Relaxed structures: KNaGeF6

The amount of O in KNaGeF6 was varied, by putting it in place of one F atom in cells of 36 and 9 atoms. In each cell the atoms and the lattice relaxed.

KNaGeF6 (F-43m), relaxed in PBE+D3(BJ) (Quantum ESPRESSO):
{"group": "F-43m", "cell": {"a": 8.218}, "sites": [["F", "24g", 0.0276, 0.25, 0.75], ["Ge", "4d", 0.25, 0.25, 0.75], ["K", "4b", 0, 0, 0.5], ["Na", "4c", 0.25, 0.25, 0.25]]}

O substituting for F in KNaGeF6 (F-43m), 4.17% O, spin-polarized, relaxed in PBE (VASP):
{"group": "Cmm2", "cell": {"a": 11.716, "b": 11.745, "c": 8.319}, "sites": [["F", "2a", 0, 0, 0.5294], ["F", "2a", 0, 0, 0.971], ["F", "2b", 0, 0.5, 0.529], ["F", "4c", 0.25, 0.25, 0.0293], ["F", "4c", 0.25, 0.25, 0.4707], ["F", "8f", 0.1107, 0.1105, 0.7502], ["F", "8f", 0.1108, 0.3879, 0.7475], ["F", "8f", 0.1385, 0.3597, 0.2501], ["F", "8f", 0.1399, 0.1388, 0.25], ["Ge", "2a", 0, 0, 0.7502], ["Ge", "2b", 0, 0.5, 0.7488], ["Ge", "4c", 0.25, 0.25, 0.25], ["K", "4d", 0.2493, 0, 0.0003], ["K", "4e", 0, 0.2488, 0.5005], ["Na", "2a", 0, 0, 0.2502], ["Na", "2b", 0, 0.5, 0.2564], ["Na", "4c", 0.25, 0.25, 0.75], ["O", "2b", 0, 0.5, 0.9724]]}

O substituting for F in KNaGeF6 (F-43m), 16.7% O, spin-polarized, relaxed in PBE (VASP):
9
Lattice="-2.9535 -2.9535 4.1769 0.0287 -5.9107 0.0177 2.9571 -2.9822 4.1592" pbc="T T T"
F 0.029 -2.967 0.239
F -1.287 -4.283 2.1
F 1.31 -4.263 2.088
Ge 0.014 -2.967 2.088
F 1.329 -1.667 2.077
O -1.304 -1.65 2.088
F 0.013 -2.983 3.938
K 0.006 -5.913 4.177
Na -0.014 -8.847 6.265

O substituting for F in KNaGeF6 (F-43m), 16.7% O, spin-polarized, relaxed in PBE+D3(BJ) (Quantum ESPRESSO):
9
Lattice="-2.9267 -2.9267 4.1389 0.0289 -5.8591 0.0163 2.9325 -2.9555 4.1226" pbc="T T T"
F 0.03 -2.941 0.227
F -1.28 -4.251 2.08
F 1.306 -4.233 2.069
Ge 0.014 -2.941 2.069
O -1.3 -1.626 2.069
F 1.325 -1.646 2.059
F 0.014 -2.957 3.912
K 0.009 -5.862 4.139
Na -0.013 -8.767 6.208
